Relaxed structures: Fm-3m Pd(111) on P42/mnm SnO2(110)

10 cells of Pd(111) on 3 of SnO2(110), with [2-31] along [1-11]; the film is strained by +2.2% and −3.9% in the plane and +1.1% along its normal. The learned potential PET-MAD placed the film on the substrate, for up to three pairs of terminations. DFT then relaxed up to 6 Å on each side of the interface, with the rest of the substrate held and the rest of the film rigid, and the same atoms of each slab alone.

The interface (O72Pd60Sn36), relaxed in r2SCAN+rVV10:
168
Lattice="3.2048 6.7203 0 -6.4097 6.7203 0 0 0 46.08" pbc="T T F"
O -0.001 0 6.857
O -3.206 6.721 6.857
O -0.001 6.721 6.857
O -1.602 2.111 8.03
O -1.603 4.6 8.027
O 1.602 4.6 8.027
Sn -4.808 6.716 8.022
Sn -1.603 6.716 8.022
Sn 1.602 6.716 8.022
O -4.807 8.831 8.03
O -1.602 8.831 8.03
O -1.603 11.32 8.027
Sn -0.001 3.356 8.292
Sn -3.206 10.076 8.292
Sn -0.001 10.076 8.292
O -3.203 6.716 9.47
O 0.001 6.716 9.47
O -3.203 13.437 9.47
O 0 3.359 10.285
O -3.205 10.08 10.285
O 0 10.08 10.285
Sn -3.205 6.718 11.516
Sn 0 6.718 11.516
Sn -3.205 13.438 11.516
Sn -1.603 3.358 11.605
Sn 1.602 3.358 11.605
O -4.807 5.403 11.564
O -1.603 5.403 11.564
O 1.602 5.403 11.564
O -4.807 8.033 11.563
O -1.602 8.033 11.563
O 1.603 8.033 11.563
Sn -1.603 10.078 11.605
O -3.205 3.36 12.862
O 0 3.36 12.862
O -3.205 10.08 12.862
O 0 0 13.61
O -3.205 6.72 13.61
O 0 6.72 13.61
O -1.602 2.054 14.916
Sn -3.205 3.36 14.916
Sn 0 3.36 14.916
O -1.602 4.666 14.916
O 1.602 4.666 14.916
Sn -4.807 6.72 14.916
Sn -1.602 6.72 14.916
Sn 1.602 6.72 14.916
O -4.807 8.774 14.916
O -1.602 8.774 14.916
Sn -3.205 10.08 14.916
O -1.602 11.386 14.916
O 0 0 16.222
O -3.205 6.72 16.222
O 0 6.72 16.222
O -3.205 3.36 16.97
O 0 3.36 16.97
O -3.205 10.08 16.97
Sn 0 0 18.276
Sn -1.602 3.36 18.276
Sn 1.602 3.36 18.276
O -4.807 5.414 18.276
O -1.602 5.414 18.276
O 1.602 5.414 18.276
Sn -3.205 6.72 18.276
Sn 0 6.72 18.276
O -4.807 8.026 18.276
O -1.602 8.026 18.276
O 1.602 8.026 18.276
Sn -1.602 10.08 18.276
O -3.205 3.36 19.582
O 0 3.36 19.582
O -3.205 10.08 19.582
O 0 0 20.33
O -3.205 6.72 20.33
O 0 6.72 20.33
O -1.602 2.051 21.625
Sn -3.201 3.361 21.602
Sn -0.003 3.362 21.603
O -1.602 4.669 21.617
O 1.601 4.664 21.62
O -4.81 8.775 21.633
O -1.599 8.776 21.627
Sn -3.204 10.081 21.597
O -1.599 11.387 21.627
Sn -4.807 6.72 21.658
Sn -1.603 6.723 21.66
Sn 1.604 6.717 21.662
O -3.211 6.722 22.987
O 0 6.716 22.976
O -3.197 13.428 22.989
O -3.185 3.39 23.632
O -0.014 3.357 23.633
O -3.206 10.09 23.616
Sn 1.59 3.349 24.89
Sn -1.598 3.363 24.932
O 1.574 5.394 24.932
O -1.58 8.057 24.901
Sn -1.589 10.101 24.884
O -1.611 5.412 25.029
O -4.832 8.02 25.049
O 1.616 8.037 24.99
O -4.778 5.429 25.069
Sn 0 6.732 25.069
Sn 3.188 6.687 25.086
Sn -3.186 6.763 25.082
O -3.203 10.087 26.115
O 0.011 3.289 26.23
O -3.211 3.393 26.214
Pd 2.595 6.194 27.744
Pd -0.014 6.807 27.746
Pd -2.63 7.393 27.721
Pd -1.298 2.08 28.012
Pd 0.609 4.222 28.008
Pd -1.963 4.817 27.991
Pd -4.514 5.453 27.979
Pd -5.145 8.139 27.97
Pd -0.687 9.413 28.035
Pd -3.25 10.144 28.09
Pd 1.092 5.561 30.148
Pd -1.47 6.234 30.147
Pd -0.183 0.828 30.216
Pd -4.023 6.909 30.189
Pd 0.462 8.209 30.204
Pd -2.117 8.894 30.19
Pd -2.765 11.62 30.234
Pd -0.853 3.535 30.259
Pd -3.409 4.204 30.256
Pd -4.708 9.593 30.254
Pd -1.066 7.695 32.427
Pd 0.214 2.321 32.483
Pd -2.355 2.986 32.486
Pd -0.429 5.022 32.456
Pd -2.982 5.692 32.459
Pd -5.542 6.359 32.474
Pd 1.501 7.019 32.452
Pd -3.629 8.373 32.455
Pd -1.719 10.384 32.476
Pd -4.282 11.072 32.462
Pd -1.317 1.807 34.715
Pd 0.606 3.823 34.715
Pd -1.958 4.495 34.715
Pd -4.522 5.168 34.715
Pd 2.529 5.84 34.715
Pd -0.035 6.512 34.715
Pd -2.599 7.184 34.715
Pd -5.163 7.856 34.715
Pd -0.676 9.2 34.715
Pd -3.24 9.872 34.715
Pd -0.251 0.614 36.953
Pd -0.892 3.302 36.953
Pd -3.456 3.974 36.953
Pd 1.031 5.318 36.953
Pd -1.533 5.99 36.953
Pd -4.097 6.662 36.953
Pd 0.39 8.006 36.953
Pd -2.174 8.678 36.953
Pd -4.738 9.35 36.953
Pd -2.815 11.366 36.953
Pd 0.174 2.1 39.227
Pd -2.39 2.772 39.227
Pd -0.467 4.788 39.227
Pd -3.03 5.46 39.227
Pd -5.594 6.132 39.227
Pd 1.456 6.804 39.227
Pd -1.108 7.476 39.227
Pd -3.671 8.148 39.227
Pd -1.749 10.164 39.227
Pd -4.312 10.836 39.227

The strained slab of Fm-3m Pd(111) alone (Pd60), relaxed in r2SCAN+rVV10:
60
Lattice="3.2048 6.7203 0 -6.4097 6.7203 0 0 0 25.6" pbc="T T F"
Pd -1.231 2.11 7.172
Pd 0.691 4.126 7.173
Pd -1.873 4.797 7.173
Pd -4.437 5.47 7.174
Pd 2.614 6.142 7.174
Pd 0.05 6.813 7.173
Pd -2.514 7.486 7.173
Pd -5.077 8.158 7.174
Pd -0.591 9.502 7.172
Pd -3.155 10.174 7.174
Pd -0.178 0.873 9.432
Pd -0.818 3.561 9.432
Pd -3.383 4.232 9.432
Pd 1.104 5.577 9.432
Pd -1.46 6.248 9.431
Pd -4.023 6.921 9.432
Pd 0.463 8.265 9.431
Pd -2.1 8.937 9.431
Pd -4.664 9.61 9.432
Pd -2.742 11.626 9.432
Pd 0.233 2.353 11.676
Pd -2.331 3.025 11.675
Pd -0.409 5.041 11.676
Pd -2.972 5.713 11.676
Pd -5.536 6.385 11.676
Pd 1.514 7.057 11.676
Pd -1.049 7.729 11.675
Pd -3.613 8.402 11.676
Pd -1.69 10.417 11.676
Pd -4.254 11.09 11.676
Pd -1.267 1.835 13.925
Pd 0.656 3.851 13.925
Pd -1.908 4.523 13.925
Pd -4.472 5.195 13.925
Pd 2.579 5.867 13.925
Pd 0.015 6.539 13.925
Pd -2.549 7.211 13.925
Pd -5.113 7.883 13.925
Pd -0.626 9.227 13.925
Pd -3.19 9.899 13.925
Pd -0.201 0.641 16.164
Pd -0.842 3.329 16.164
Pd -3.406 4.001 16.164
Pd 1.081 5.345 16.164
Pd -1.483 6.017 16.164
Pd -4.047 6.689 16.164
Pd 0.44 8.033 16.164
Pd -2.124 8.705 16.164
Pd -4.688 9.377 16.164
Pd -2.765 11.393 16.164
Pd 0.224 2.127 18.437
Pd -2.34 2.799 18.437
Pd -0.417 4.815 18.437
Pd -2.981 5.487 18.437
Pd -5.545 6.159 18.437
Pd 1.506 6.831 18.437
Pd -1.058 7.503 18.437
Pd -3.622 8.175 18.437
Pd -1.699 10.191 18.437
Pd -4.263 10.863 18.437
